Relaxed structures: P63mc MoN(10-10) on I4/mcm CuAl2(110)

3 cells of MoN(10-10) on 5 of CuAl2(110), with [1-21-3] along [1-13]; the film is strained by +3.8% and +0.9% in the plane and −1.6% along its normal. The learned potential PET-MAD placed the film on the substrate, for up to three pairs of terminations. DFT then relaxed up to 6 Å on each side of the interface, with the rest of the substrate held and the rest of the film rigid, and the same atoms of each slab alone.

The interface (60 Al, 30 Cu, 72 Mo and 72 N atoms), relaxed in r2SCAN+rVV10:
234
Lattice="7.1868 4.2355 0 -9.5824 8.4711 0 0 0 40.32" pbc="T T F"
Al -0.003 2.121 7.224
Al -7.19 6.357 7.224
Al -2.399 6.357 7.224
Al 2.392 6.357 7.224
Al -4.795 10.592 7.224
Cu -3.593 4.236 7.659
Cu -1.198 4.237 7.662
Cu 1.199 4.236 7.659
Cu 3.593 4.237 7.662
Cu 5.99 4.236 7.659
Cu -8.385 8.473 7.662
Cu -5.988 8.471 7.659
Cu -3.594 8.473 7.662
Cu -1.197 8.471 7.659
Cu 1.197 8.473 7.662
Al -2.396 2.119 8.372
Al 2.395 2.119 8.372
Al -4.792 6.355 8.372
Al 0 6.355 8.372
Al -2.396 10.59 8.372
Al -0.001 0.754 9.765
Al -0.002 3.489 9.763
Al 4.79 3.489 9.763
Al -2.397 4.99 9.765
Al 2.395 4.99 9.765
Al -7.188 7.725 9.763
Al -2.397 7.725 9.763
Al 2.394 7.725 9.763
Al -4.792 9.226 9.765
Al -0.001 9.226 9.765
Al -2.395 2.118 11.098
Al 2.396 2.118 11.098
Al -4.791 6.354 11.098
Al 0 6.354 11.098
Al -2.395 10.589 11.098
Cu -3.593 4.236 11.85
Cu -1.198 4.236 11.85
Cu 1.198 4.236 11.85
Cu 3.593 4.236 11.85
Cu 5.989 4.236 11.85
Cu -8.385 8.471 11.85
Cu -5.989 8.471 11.85
Cu -3.593 8.471 11.85
Cu -1.198 8.471 11.85
Cu 1.198 8.471 11.85
Al 0 2.118 12.62
Al -7.187 6.353 12.62
Al -2.396 6.353 12.62
Al 2.396 6.353 12.62
Al -4.791 10.589 12.62
Al -4.773 4.988 13.947
Al -4.784 7.676 13.915
Al -2.378 3.434 13.952
Al 2.44 3.455 13.967
Al 0.035 5.01 13.961
Al 4.823 4.979 14.012
Al 0.016 7.708 13.978
Al -7.209 9.239 13.964
Al -2.365 9.256 13.962
Al -2.409 11.967 14.009
Al -2.4 6.349 15.296
Al 0.022 10.535 15.3
Al -4.778 10.616 15.33
Al 0.029 2.084 15.366
Al 2.496 6.359 15.355
Cu 1.25 4.176 16.004
Cu -3.545 4.25 16.031
Cu -5.992 8.414 15.974
Cu -3.593 8.435 15.973
Cu -1.182 4.184 16.054
Cu -1.188 8.459 16.131
Cu 1.234 8.491 16.088
Cu 3.646 4.282 16.196
Cu 6.036 4.322 16.231
Cu -8.347 8.412 16.152
Al 0.034 6.323 16.686
Al -2.431 10.533 16.853
Al 2.428 2.125 16.951
Al -4.715 6.346 16.986
Al 4.85 6.204 17.653
Al -2.384 5.132 18.045
Al 2.19 5.227 18.031
Al -4.899 9.102 18.006
Al 4.907 3.225 18.072
Al -0.003 3.776 18.13
Al -7.007 7.465 18.12
Al 2.537 7.844 18.118
Al -2.578 7.848 18.165
Al 0.012 8.757 18.241
Al 0.367 0.761 18.335
N -1.357 4.57 19.54
N -6.057 8.697 19.499
N 0.123 10.252 19.459
N 5.076 5.991 19.558
N -0.346 7.436 19.625
N 4.128 3.247 19.735
Mo 2.463 1.96 20.419
Mo -0.289 2.833 20.443
Mo 6.01 4.165 20.437
Mo 0.493 5.499 20.369
Mo -2.225 6.466 20.422
Mo -5.138 6.907 20.397
Mo -4.253 10.015 20.402
Mo -3.122 3.414 20.455
Mo 3.321 5.061 20.493
Mo -7.911 7.881 20.472
Mo 1.346 8.57 20.5
Mo -1.577 9.022 20.47
N 1.569 3.805 21.074
N -3.989 5.286 21.07
N 2.207 6.731 21.13
N -3.386 8.11 21.14
N -2.446 10.928 21.071
N 0.635 1.054 21.19
N -1.668 3.147 22.002
N 4.656 4.598 22.047
N -0.915 5.994 21.978
N -6.496 7.393 21.965
N -0.077 8.816 22.006
N -5.647 10.18 21.955
Mo 0.111 4.271 22.672
Mo -5.46 5.711 22.731
Mo 3.724 6.412 22.735
Mo -1.861 7.817 22.731
Mo -7.433 9.231 22.71
Mo -3.884 11.346 22.715
Mo -0.697 1.331 22.849
Mo 2.862 3.434 22.794
Mo -2.73 4.852 22.8
Mo 0.884 6.978 22.822
Mo -4.697 8.369 22.817
Mo -1.136 10.507 22.825
N 1.066 2.457 23.585
N 1.931 5.256 23.573
N -3.647 6.674 23.59
N 2.652 8.115 23.586
N -2.936 9.515 23.587
N -2.063 12.325 23.591
N 4.386 3.118 24.423
N -1.189 4.534 24.419
N -0.607 7.408 24.44
N -6.193 8.824 24.432
N 0.397 10.187 24.422
N 4.969 6.006 24.451
Mo 2.527 2.234 25.222
Mo -0.354 2.659 25.236
Mo -3.062 3.646 25.222
Mo 6.148 4.352 25.228
Mo 3.262 4.766 25.242
Mo 0.558 5.764 25.228
Mo -2.327 6.178 25.242
Mo -5.031 7.176 25.228
Mo -7.917 7.59 25.242
Mo 1.244 8.306 25.236
Mo -1.465 9.293 25.222
Mo -4.346 9.718 25.236
N 0.834 1.006 26.024
N 1.363 3.895 26.03
N -4.227 5.307 26.03
N 2.431 6.653 26.024
N -3.159 8.065 26.024
N -2.63 10.955 26.03
N -1.762 3.161 26.892
N 4.712 4.546 26.884
N -0.877 5.958 26.884
N -6.467 7.37 26.884
N -0.165 8.809 26.892
N -5.755 10.22 26.892
Mo -0.651 1.446 27.562
Mo 2.861 3.576 27.554
Mo -2.729 4.987 27.554
Mo 0.946 7.093 27.562
Mo -4.643 8.505 27.562
Mo -1.132 10.635 27.554
Mo 0.02 4.153 27.787
Mo -5.569 5.565 27.787
Mo 3.696 6.256 27.794
Mo -1.893 7.668 27.794
Mo -7.483 9.08 27.794
Mo -3.972 11.212 27.787
N 1.13 2.435 28.482
N 1.833 5.283 28.481
N -3.756 6.695 28.481
N 2.727 8.082 28.482
N -2.862 9.494 28.482
N -2.159 12.342 28.481
N 4.167 3.169 29.342
N -1.423 4.581 29.342
N 5.181 5.937 29.338
N -0.409 7.349 29.338
N -5.999 8.761 29.338
N 0.174 10.228 29.342
Mo 2.488 1.972 30.145
Mo -0.298 2.901 30.123
Mo -3.102 3.384 30.145
Mo 6 4.106 30.139
Mo 3.326 5.016 30.109
Mo 0.41 5.518 30.139
Mo -2.264 6.428 30.109
Mo -5.18 6.93 30.139
Mo -7.853 7.84 30.109
Mo 1.299 8.549 30.123
Mo -1.505 9.031 30.145
Mo -4.291 9.96 30.123
N 0.595 1.049 30.871
N 1.573 3.827 30.872
N -4.017 5.239 30.872
N 2.192 6.696 30.871
N -3.398 8.108 30.871
N -2.42 10.886 30.872
N -1.685 3.126 32.002
N 4.649 4.557 32.001
N -0.94 5.969 32.001
N -6.53 7.381 32.001
N -0.088 8.773 32.002
N -5.678 10.185 32.002
Mo 0.166 4.217 32.373
Mo -5.424 5.629 32.373
Mo 3.618 6.377 32.374
Mo -1.972 7.789 32.374
Mo -7.562 9.201 32.374
Mo -3.827 11.276 32.373
Mo -0.594 1.269 32.468
Mo 2.706 3.44 32.481
Mo -2.884 4.852 32.481
Mo 1.003 6.916 32.468
Mo -4.587 8.328 32.468
Mo -1.287 10.499 32.481
N 1.917 5.227 33.149
N -3.673 6.639 33.149
N -2.076 12.287 33.149
N 1.034 2.427 33.158
N 2.631 8.074 33.158
N -2.959 9.486 33.158

The strained slab of P63mc MoN(10-10) alone (72 Mo and 72 N atoms), relaxed in r2SCAN+rVV10:
144
Lattice="7.1868 4.2355 0 -9.5824 8.4711 0 0 0 26.88" pbc="T T F"
N 4.28 3.117 6.741
N -1.31 4.529 6.741
N 5.109 5.929 6.739
N -0.481 7.341 6.739
N -6.071 8.753 6.739
N 0.287 10.176 6.741
Mo 2.558 1.955 7.493
Mo -0.365 2.87 7.485
Mo -3.032 3.367 7.493
Mo 5.984 4.119 7.484
Mo 3.424 4.936 7.472
Mo 0.394 5.531 7.484
Mo -2.166 6.348 7.472
Mo -5.196 6.943 7.484
Mo -7.755 7.759 7.472
Mo 1.232 8.517 7.485
Mo -1.435 9.014 7.493
Mo -4.358 9.929 7.485
N 0.659 1.004 7.882
N 1.543 3.809 7.888
N -4.047 5.221 7.888
N 2.256 6.651 7.882
N -3.333 8.063 7.882
N -2.45 10.868 7.888
N -1.681 3.098 9.031
N 4.672 4.515 9.037
N -0.918 5.927 9.037
N -6.508 7.339 9.037
N -0.084 8.745 9.031
N -5.674 10.157 9.031
Mo 0.123 4.179 9.703
Mo -5.467 5.59 9.703
Mo 3.69 6.308 9.702
Mo -1.9 7.72 9.702
Mo -7.49 9.132 9.702
Mo -3.87 11.238 9.703
Mo -0.686 1.308 9.777
Mo 2.872 3.44 9.776
Mo -2.718 4.851 9.776
Mo 0.911 6.955 9.777
Mo -4.679 8.367 9.777
Mo -1.121 10.499 9.775
N 1.072 2.397 10.562
N 1.92 5.213 10.558
N -3.669 6.625 10.558
N 2.669 8.044 10.562
N -2.921 9.456 10.562
N -2.072 12.272 10.558
N 4.403 3.085 11.398
N -1.187 4.497 11.398
N 4.99 5.962 11.4
N -0.6 7.373 11.4
N -6.189 8.785 11.4
N 0.41 10.144 11.398
Mo 2.538 2.199 12.206
Mo -0.344 2.624 12.22
Mo -3.052 3.611 12.206
Mo 6.158 4.317 12.213
Mo 3.272 4.731 12.227
Mo 0.569 5.729 12.213
Mo -2.317 6.143 12.227
Mo -5.021 7.141 12.213
Mo -7.907 7.555 12.227
Mo 1.254 8.271 12.22
Mo -1.455 9.258 12.206
Mo -4.336 9.683 12.22
N 0.844 0.971 13.008
N 1.373 3.86 13.014
N -4.217 5.272 13.014
N 2.441 6.618 13.008
N -3.149 8.03 13.008
N -2.62 10.92 13.014
N -1.752 3.126 13.876
N 4.723 4.511 13.868
N -0.867 5.923 13.868
N -6.457 7.335 13.868
N -0.155 8.774 13.876
N -5.745 10.185 13.876
Mo -0.641 1.411 14.546
Mo 2.871 3.541 14.538
Mo -2.719 4.952 14.538
Mo 0.956 7.058 14.546
Mo -4.633 8.47 14.546
Mo -1.122 10.6 14.538
Mo 0.03 4.118 14.771
Mo -5.559 5.53 14.771
Mo 3.707 6.221 14.778
Mo -1.883 7.633 14.778
Mo -7.473 9.045 14.778
Mo -3.962 11.177 14.771
N 1.14 2.4 15.466
N 1.844 5.248 15.465
N -3.746 6.66 15.465
N 2.738 8.047 15.466
N -2.852 9.459 15.466
N -2.149 12.307 15.465
N 4.177 3.134 16.327
N -1.413 4.546 16.327
N 5.191 5.902 16.322
N -0.399 7.314 16.322
N -5.989 8.726 16.322
N 0.184 10.193 16.327
Mo 2.498 1.937 17.13
Mo -0.288 2.866 17.107
Mo -3.091 3.349 17.13
Mo 6.01 4.071 17.123
Mo 3.336 4.981 17.093
Mo 0.42 5.483 17.123
Mo -2.253 6.393 17.093
Mo -5.17 6.895 17.123
Mo -7.843 7.805 17.093
Mo 1.309 8.514 17.107
Mo -1.494 8.996 17.13
Mo -4.281 9.925 17.107
N 0.605 1.014 17.855
N 1.583 3.792 17.856
N -4.007 5.204 17.856
N 2.202 6.662 17.855
N -3.388 8.073 17.855
N -2.41 10.851 17.856
N -1.675 3.091 18.986
N 4.659 4.522 18.985
N -0.93 5.934 18.985
N -6.52 7.346 18.985
N -0.078 8.738 18.986
N -5.668 10.15 18.986
Mo 0.176 4.182 19.357
Mo -5.413 5.594 19.357
Mo 3.628 6.342 19.358
Mo -1.962 7.754 19.358
Mo -7.552 9.166 19.358
Mo -3.816 11.241 19.357
Mo -0.584 1.234 19.452
Mo 2.716 3.405 19.465
Mo -2.874 4.817 19.465
Mo 1.013 6.881 19.452
Mo -4.577 8.293 19.452
Mo -1.276 10.464 19.465
N 1.044 2.392 20.142
N 1.927 5.192 20.133
N -3.663 6.604 20.133
N 2.641 8.039 20.142
N -2.949 9.451 20.142
N -2.066 12.252 20.133

The interface (60 Al, 30 Cu, 72 Mo and 72 N atoms), relaxed in r2SCAN+rVV10:
234
Lattice="7.1868 4.2355 0 -9.5824 8.4711 0 0 0 40.32" pbc="T T F"
Al -0.003 2.121 7.238
Al -7.19 6.357 7.238
Al -2.399 6.357 7.238
Al 2.392 6.357 7.238
Al -4.795 10.592 7.238
Cu -3.593 4.236 7.673
Cu -1.198 4.237 7.676
Cu 1.199 4.236 7.673
Cu 3.593 4.237 7.676
Cu 5.99 4.236 7.673
Cu -8.385 8.473 7.676
Cu -5.988 8.471 7.673
Cu -3.594 8.473 7.676
Cu -1.197 8.471 7.673
Cu 1.197 8.473 7.676
Al -2.396 2.119 8.386
Al 2.395 2.119 8.386
Al -4.792 6.355 8.386
Al 0 6.355 8.386
Al -2.396 10.59 8.386
Al -0.001 0.754 9.778
Al -0.002 3.489 9.777
Al 4.79 3.489 9.777
Al -2.397 4.99 9.778
Al 2.395 4.99 9.778
Al -7.188 7.725 9.777
Al -2.397 7.725 9.777
Al 2.394 7.725 9.777
Al -4.792 9.226 9.778
Al -0.001 9.226 9.778
Al -2.395 2.118 11.112
Al 2.396 2.118 11.112
Al -4.791 6.354 11.112
Al 0 6.354 11.112
Al -2.395 10.589 11.112
Cu -3.593 4.236 11.864
Cu -1.198 4.236 11.864
Cu 1.198 4.236 11.864
Cu 3.593 4.236 11.864
Cu 5.989 4.236 11.864
Cu -8.385 8.471 11.864
Cu -5.989 8.471 11.864
Cu -3.593 8.471 11.864
Cu -1.198 8.471 11.864
Cu 1.198 8.471 11.864
Al 0 2.118 12.634
Al -7.187 6.353 12.634
Al -2.396 6.353 12.634
Al 2.396 6.353 12.634
Al -4.791 10.589 12.634
Al 2.389 3.437 13.961
Al -2.388 3.476 13.971
Al -4.768 5.038 13.962
Al 0.006 4.996 13.963
Al 4.795 5.01 13.97
Al -4.802 7.748 14.023
Al 0.013 7.691 13.954
Al -7.165 9.23 14.014
Al -2.409 9.238 13.975
Al -2.368 11.927 13.974
Al -2.441 6.343 15.344
Al 2.4 6.331 15.339
Al 0.023 2.116 15.36
Al -7.101 6.376 15.379
Al -4.772 10.555 15.382
Cu 5.99 4.195 15.988
Cu -1.191 8.468 16.001
Cu 1.237 8.473 16.008
Cu -3.593 4.22 16.08
Cu 1.203 4.198 16.056
Cu 3.568 4.174 16.063
Cu -1.195 4.27 16.089
Cu -8.358 8.511 16.138
Cu -3.568 8.445 16.159
Cu -5.955 8.536 16.238
Al 0.053 6.386 16.835
Al -2.364 2.097 16.863
Al -2.398 10.639 17.055
Al -4.826 6.222 17.405
Al 2.408 2.008 17.628
Al -0.198 0.857 18.018
Al -7.181 7.486 18.023
Al -0.004 3.507 18.142
Al 4.775 3.74 18.114
Al 2.321 5.037 18.072
Al -2.251 7.617 18.113
Al -0.047 9.016 18.06
Al -2.405 4.784 18.156
Al 2.397 7.731 18.177
Al -4.539 9.277 18.283
N -3.093 3.45 19.449
N -2.122 6.178 19.442
N 3.565 4.587 19.48
N -1.459 8.892 19.489
N 2.476 1.904 19.555
N -7.677 7.545 19.768
Mo -1.878 1.721 20.155
Mo -2.369 10.819 20.326
Mo 4.312 2.758 20.433
Mo 1.641 3.774 20.364
Mo -1.19 4.28 20.437
Mo -3.969 5.256 20.387
Mo 2.434 6.354 20.417
Mo -0.294 7.344 20.399
Mo 0.368 9.929 20.447
Mo 0.781 0.756 20.483
Mo -3.262 7.84 20.456
Mo -5.983 8.731 20.476
N -0.134 2.61 21.107
N 6.117 4.034 21.088
N 0.558 5.466 21.053
N -5.096 6.883 21.076
N 1.506 8.226 21.11
N -4.114 9.656 21.152
N 3.932 6.07 21.898
N -1.713 7.482 21.947
N -1.1 10.323 21.941
N 2.937 3.272 21.988
N -2.68 4.71 21.965
N -7.333 8.919 22.063
Mo -1.576 3.032 22.74
Mo 4.764 4.192 22.75
Mo 2.04 5.108 22.703
Mo 2.766 7.763 22.734
Mo 0.011 8.626 22.708
Mo -2.838 9.174 22.745
Mo -1.993 12.18 22.697
Mo 1.136 2.128 22.774
Mo -0.808 5.653 22.75
Mo -3.571 6.528 22.75
Mo -6.432 7.053 22.785
Mo -5.574 10.059 22.786
N 0.914 6.819 23.547
N -0.704 1.174 23.556
N 0.31 3.965 23.554
N -5.283 5.347 23.562
N -4.694 8.228 23.567
N -3.688 11.002 23.567
N 2.636 1.87 24.431
N -2.942 3.263 24.415
N 3.352 4.713 24.406
N -2.246 6.113 24.411
N -7.845 7.525 24.424
N -1.346 8.92 24.409
Mo 0.783 0.886 25.095
Mo 4.459 2.992 25.103
Mo -1.131 4.404 25.103
Mo 2.38 6.533 25.095
Mo -3.209 7.945 25.095
Mo 0.466 10.051 25.103
Mo 1.619 3.567 25.336
Mo -3.971 4.979 25.336
Mo 5.13 5.699 25.329
Mo -0.46 7.111 25.329
Mo -6.05 8.523 25.329
Mo -2.374 10.626 25.336
N -0.248 2.589 26.005
N 6.234 3.988 26.001
N 0.644 5.4 26.001
N -4.946 6.812 26.001
N 1.349 8.236 26.005
N -4.241 9.648 26.005
N 3.143 3.244 26.863
N -2.446 4.656 26.863
N 3.67 6.133 26.864
N -1.919 7.545 26.864
N -7.509 8.957 26.864
N -0.849 10.303 26.863
Mo 1.249 2.368 27.648
Mo 2.846 8.015 27.648
Mo -2.744 9.427 27.648
Mo -1.633 2.793 27.662
Mo 4.869 4.486 27.654
Mo 1.983 4.9 27.668
Mo -0.721 5.898 27.654
Mo -3.606 6.312 27.668
Mo -6.31 7.31 27.654
Mo -0.035 8.44 27.662
Mo -5.625 9.852 27.662
Mo -2.009 11.959 27.668
N -0.468 1.138 28.465
N 0.106 4.025 28.463
N -5.484 5.437 28.463
N 1.129 6.786 28.465
N -4.46 8.198 28.465
N -3.887 11.084 28.463
N 2.559 1.881 29.321
N -3.031 3.293 29.321
N 3.457 4.68 29.317
N -2.132 6.091 29.317
N -7.722 7.503 29.317
N -1.434 8.941 29.321
Mo 1.643 3.707 30.067
Mo -3.946 5.119 30.067
Mo 5.23 5.823 30.075
Mo -0.36 7.234 30.075
Mo -5.95 8.646 30.075
Mo -2.349 10.766 30.067
Mo 0.848 0.731 30.175
Mo 4.336 2.873 30.166
Mo -1.253 4.285 30.166
Mo 2.445 6.378 30.175
Mo -3.145 7.79 30.175
Mo 0.344 9.933 30.166
N -0.132 2.561 30.851
N 6.156 3.999 30.85
N 0.567 5.41 30.85
N -5.023 6.822 30.85
N 1.465 8.208 30.851
N -4.125 9.62 30.851
N 2.966 3.281 31.956
N -2.624 4.693 31.956
N 3.848 6.08 31.958
N -1.741 7.492 31.958
N -7.331 8.904 31.958
N -1.027 10.341 31.956
Mo 1.062 2.146 32.421
Mo -1.462 2.964 32.39
Mo 4.892 4.206 32.407
Mo 1.937 5.134 32.385
Mo -0.698 5.618 32.407
Mo -3.653 6.546 32.385
Mo -6.288 7.029 32.407
Mo 2.659 7.794 32.421
Mo 0.135 8.611 32.39
Mo -2.931 9.206 32.421
Mo -5.454 10.023 32.39
Mo -2.056 12.193 32.385
N -0.649 1.164 33.135
N 0.272 3.953 33.127
N -5.318 5.365 33.127
N 0.948 6.811 33.135
N -4.642 8.223 33.135
N -3.72 11.013 33.127

The strained slab of P63mc MoN(10-10) alone (72 Mo and 72 N atoms), relaxed in r2SCAN+rVV10:
144
Lattice="7.1868 4.2355 0 -9.5824 8.4711 0 0 0 26.88" pbc="T T F"
N 2.556 1.848 6.747
N -3.033 3.26 6.747
N 3.434 4.646 6.739
N -2.156 6.058 6.738
N -7.746 7.469 6.738
N -1.436 8.907 6.747
Mo 1.766 3.716 7.445
Mo -3.824 5.128 7.445
Mo -2.227 10.775 7.445
Mo 0.845 0.707 7.503
Mo 4.319 2.86 7.497
Mo -1.271 4.272 7.497
Mo 5.131 5.894 7.457
Mo 2.442 6.355 7.503
Mo -0.459 7.305 7.458
Mo -3.148 7.767 7.503
Mo -6.048 8.717 7.458
Mo 0.326 9.919 7.497
N -0.131 2.542 7.917
N 6.133 3.978 7.924
N 0.544 5.39 7.924
N -5.046 6.802 7.924
N 1.466 8.189 7.917
N -4.123 9.601 7.917
N 2.919 3.199 9.037
N -2.67 4.611 9.037
N 3.848 5.993 9.032
N -1.742 7.405 9.032
N -7.332 8.816 9.032
N -1.073 10.259 9.037
Mo -1.579 2.905 9.731
Mo 1.993 5.033 9.733
Mo -3.597 6.445 9.733
Mo 0.018 8.552 9.731
Mo -5.572 9.964 9.731
Mo -2 12.093 9.733
Mo 1.142 2.071 9.759
Mo 4.772 4.17 9.767
Mo -0.818 5.582 9.766
Mo -6.408 6.994 9.766
Mo 2.739 7.718 9.759
Mo -2.851 9.13 9.759
N -0.707 1.1 10.561
N 0.3 3.88 10.56
N -5.29 5.292 10.56
N 0.89 6.747 10.561
N -4.7 8.159 10.561
N -3.692 10.939 10.56
N 2.645 1.818 11.407
N -2.945 3.23 11.407
N 3.35 4.664 11.411
N -2.24 6.076 11.411
N -7.83 7.488 11.411
N -1.348 8.878 11.407
Mo 0.79 0.849 12.104
Mo 4.465 2.954 12.112
Mo -1.124 4.366 12.112
Mo 2.387 6.496 12.104
Mo -3.203 7.908 12.104
Mo 0.473 10.014 12.112
Mo 1.626 3.529 12.344
Mo -3.964 4.941 12.344
Mo 5.136 5.662 12.337
Mo -0.453 7.073 12.337
Mo -6.043 8.485 12.337
Mo -2.367 10.589 12.344
N -0.241 2.552 13.013
N 6.241 3.951 13.01
N 0.651 5.363 13.01
N -4.939 6.774 13.01
N 1.356 8.199 13.013
N -4.234 9.611 13.013
N 3.15 3.207 13.872
N -2.44 4.618 13.872
N 3.677 6.096 13.873
N -1.913 7.508 13.873
N -7.502 8.919 13.873
N -0.843 10.266 13.872
Mo 1.255 2.331 14.657
Mo -1.626 2.755 14.67
Mo 4.876 4.449 14.663
Mo 1.99 4.863 14.677
Mo -0.714 5.861 14.663
Mo -3.6 6.275 14.677
Mo -6.304 7.272 14.663
Mo 2.852 7.978 14.657
Mo -0.029 8.403 14.67
Mo -2.737 9.39 14.657
Mo -5.618 9.815 14.67
Mo -2.003 11.922 14.677
N -0.461 1.101 15.473
N 0.112 3.988 15.472
N -5.477 5.399 15.472
N 1.136 6.748 15.473
N -4.453 8.16 15.473
N -3.88 11.047 15.472
N 2.566 1.844 16.329
N -3.024 3.256 16.329
N 3.464 4.642 16.326
N -2.126 6.054 16.326
N -7.716 7.466 16.326
N -1.427 8.903 16.329
Mo 1.65 3.67 17.076
Mo -3.94 5.081 17.076
Mo 5.237 5.785 17.083
Mo -0.353 7.197 17.083
Mo -5.943 8.609 17.083
Mo -2.343 10.729 17.076
Mo 0.855 0.694 17.184
Mo 4.343 2.836 17.175
Mo -1.247 4.248 17.175
Mo 2.452 6.341 17.184
Mo -3.138 7.753 17.184
Mo 0.35 9.896 17.175
N -0.125 2.523 17.86
N 6.163 3.961 17.859
N 0.573 5.373 17.859
N -5.016 6.785 17.859
N 1.472 8.171 17.86
N -4.118 9.583 17.86
N 2.973 3.244 18.965
N -2.617 4.656 18.965
N 3.855 6.043 18.967
N -1.735 7.455 18.967
N -7.324 8.866 18.967
N -1.02 10.303 18.965
Mo 1.068 2.109 19.429
Mo -1.455 2.926 19.399
Mo 4.899 4.168 19.415
Mo 1.944 5.097 19.394
Mo -0.691 5.58 19.415
Mo -3.646 6.509 19.394
Mo -6.281 6.992 19.415
Mo 2.665 7.756 19.429
Mo 0.142 8.574 19.399
Mo -2.924 9.168 19.429
Mo -5.448 9.986 19.399
Mo -2.049 12.156 19.394
N -0.642 1.127 20.143
N 0.279 3.916 20.136
N -5.311 5.328 20.136
N 0.955 6.774 20.143
N -4.635 8.186 20.143
N -3.714 10.975 20.136
